Relaxed surfaces of Zn3Al2Te6 (C2)

Miller indices refer to the conventional cell with roughly a = 13.5 Å, b = 6.0 Å, c = 8.5 Å, beta = 108.4°. A slab's termination, or an adsorbate's site, needn't be the most stable one. Unless it was free, the lattice is the bulk crystal's, which may come from another functional.

A (20-1) slab (4 Al, 12 Te and 6 Zn atoms), relaxed in r2SCAN+rVV10:
22
Lattice="5.9937 0 0 2.9968 8.9404 0 0 0 26.3551" pbc="T T F"
Te 4.707 1.202 8.519
Te 7.289 4.733 8.509
Te 4.48 7.443 8.533
Zn 3.055 3.025 8.665
Zn 5.954 2.998 10.115
Al 2.985 6.06 10.144
Al 6.03 8.78 10.11
Te 1.55 1.463 11.647
Te 4.514 4.543 11.669
Te 7.37 7.314 11.821
Zn 3.018 3.044 13.185
Zn 3.018 8.844 13.17
Te 7.37 4.574 14.534
Te 4.547 1.484 14.708
Te 4.514 7.345 14.686
Al 6.03 3.108 16.245
Al 2.985 5.828 16.211
Zn 5.954 8.891 16.241
Zn 3.055 8.863 17.69
Te 1.71 1.745 17.836
Te 4.48 4.446 17.822
Te 7.289 7.155 17.846

A (20-1) slab (4 Al, 12 Te and 6 Zn atoms), relaxed in r2SCAN+rVV10 with the first 8 atoms held:
22
Lattice="5.9937 0 0 2.9968 8.9404 0 0 0 26.48" pbc="T T F"
Zn 3.021 3.058 11.764
Zn 3.021 8.83 11.79
Te 7.401 4.553 13.224
Te 4.592 7.294 13.191
Te 4.496 1.464 13.289
Al 6.049 2.97 14.838
Al 3.052 5.922 14.776
Zn 5.824 8.916 14.807
Te 4.349 1.552 6.925
Te 4.666 7.306 7.032
Al 6.105 8.921 8.486
Zn 5.512 2.529 8.896
Al 3.509 6.37 9.037
Te 1.552 1.428 10.226
Te 7.435 7.351 10.263
Te 4.687 4.515 10.387
Te 7.518 7.443 16.31
Te 4.405 4.329 16.406
Te 1.597 1.625 16.458
Zn 5.594 6.279 17.672
Zn 3.475 8.581 17.688
Te 4.562 7.434 19.612

A (10-2) slab (10 Al, 30 Te and 15 Zn atoms), relaxed in r2SCAN+rVV10:
55
Lattice="5.9937 0 0 0 25.5354 0 0 0 23.0838" pbc="T T F"
Te 4.336 12.718 6.711
Te 4.533 4.253 7.056
Te 4.443 21.195 7.073
Te 4.549 25.497 7.085
Te 4.585 8.488 7.166
Te 4.505 16.971 7.193
Zn 3.349 2.127 7.801
Zn 3.305 10.686 7.767
Al 3.38 14.781 7.78
Al 3.401 23.297 7.837
Zn 3.274 6.358 7.873
Te 1.553 19.053 9.195
Zn 5.814 4.292 9.35
Al 5.97 16.986 9.319
Zn 5.799 20.981 9.274
Al 5.965 8.47 9.405
Te 1.31 10.746 9.422
Te 1.313 14.656 9.379
Zn 5.83 25.454 9.428
Te 1.379 2.1 9.452
Te 1.377 23.284 9.459
Te 1.436 6.33 9.633
Te 4.49 12.643 11.404
Te 4.338 8.32 11.51
Al 2.945 10.552 11.478
Zn 2.925 14.761 11.454
Te 4.437 16.932 11.529
Zn 2.702 19.045 11.542
Al 2.945 2.003 11.606
Te 4.338 4.235 11.573
Te 4.437 21.159 11.555
Zn 2.925 23.329 11.629
Te 4.49 25.447 11.68
Te 1.436 6.225 13.451
Te 1.379 10.455 13.631
Te 1.377 14.806 13.625
Te 1.31 1.808 13.661
Al 5.965 4.084 13.679
Zn 5.814 8.263 13.734
Zn 5.83 12.637 13.656
Te 1.313 23.434 13.704
Zn 5.799 17.109 13.809
Al 5.97 21.105 13.765
Te 1.553 19.038 13.888
Zn 3.274 6.197 15.211
Al 3.401 14.793 15.247
Zn 3.305 1.868 15.317
Zn 3.349 10.428 15.283
Al 3.38 23.309 15.304
Te 4.585 4.067 15.918
Te 4.505 21.12 15.891
Te 4.533 8.301 16.028
Te 4.549 12.593 15.999
Te 4.443 16.895 16.011
Te 4.336 25.372 16.373

A (21-1) slab (10 Al, 30 Te and 15 Zn atoms), relaxed in r2SCAN+rVV10 with the first 11 atoms held:
55
Lattice="10.3918 0 0 0.164 14.6668 0 0 0 23.0441" pbc="T T F"
Te 4.22 1.247 11.4
Zn 10.283 3.548 11.392
Zn 6.858 1.263 11.52
Zn 3.541 5.988 11.539
Te 0.888 6.057 11.511
Te 4.37 8.509 11.515
Al 7.03 8.529 11.53
Te 8.058 10.918 11.51
Te 0.931 13.245 11.495
Al 3.569 13.415 11.574
Te 7.702 3.725 11.652
Te 4.361 1.149 6.538
Te 4.422 8.555 7
Te 7.874 10.966 7.015
Te 7.665 3.801 7.147
Te 0.808 6.148 7.118
Te 0.944 13.531 7.178
Zn 6.562 1.47 7.653
Zn 3.538 13.862 7.692
Al 3.28 6.504 7.812
Al 10.202 11.261 7.84
Zn 10.125 3.902 7.867
Te 7.707 7.421 9.232
Zn 3.537 9.636 9.163
Zn 10.336 7.356 9.328
Zn 7.15 11.967 9.28
Al 10.381 0.035 9.425
Te 1.109 2.383 9.37
Te 4.268 4.658 9.352
Al 6.934 4.911 9.424
Te 4.481 12.158 9.406
Te 7.9 14.591 9.414
Te 0.938 9.773 9.576
Te 0.886 9.742 13.472
Zn 6.843 12.077 13.539
Te 0.849 2.336 13.605
Te 4.541 4.776 13.634
Te 7.74 7.054 13.618
Te 7.923 14.609 13.63
Al 3.514 2.362 13.712
Al 10.364 7.304 13.69
Zn 3.564 9.791 13.751
Te 4.273 12.307 13.828
Zn 0.224 14.461 13.763
Zn 3.239 6.352 15.165
Zn 6.697 8.799 15.203
Al 10.159 11.291 15.209
Al 6.694 1.605 15.349
Zn 10.096 3.843 15.356
Te 4.245 1.214 15.898
Te 0.751 6.168 15.916
Te 7.702 11.05 15.921
Te 4.264 8.572 15.975
Te 0.939 13.348 15.973
Te 7.879 3.489 16.485

A (11-1) slab (6 Al, 18 Te and 9 Zn atoms), relaxed in r2SCAN+rVV10 with the first 11 atoms held:
33
Lattice="7.3954 0 0 2.4079 9.1167 0 0 0 28.0788" pbc="T T F"
Te 8.628 5.546 11.947
Zn 7.421 7.908 11.95
Al 1.23 0.7 12.777
Te 4.927 7.489 12.756
Te 6.146 0.515 13.542
Te 2.646 2.322 14.293
Al 1.263 4.572 14.423
Te 6.146 4.127 15.079
Zn 4.901 6.452 15.198
Zn 8.723 8.402 15.827
Te 2.494 6.098 16.132
Te 3.611 2.682 7.01
Te 7.357 4.733 7.797
Zn 2.601 4.839 7.792
Al 6.162 6.83 8.613
Te 3.608 7.051 8.678
Al 3.677 2.004 9.457
Te 7.539 8.831 9.456
Te 1.2 1.51 10.282
Zn 7.323 3.828 10.314
Zn 3.733 5.798 11.039
Te 4.911 3.486 11.267
Zn 2.603 1.389 16.744
Te 6.213 8.133 16.82
Te 7.477 1.018 17.544
Al 6.241 3.433 17.623
Te 3.671 3.227 18.337
Te 7.558 4.776 19.337
Al 6.183 6.966 19.276
Zn 2.4 8.551 19.608
Zn 4.434 1.333 19.703
Te 3.884 6.71 20.334
Te 7.586 8.518 21.011
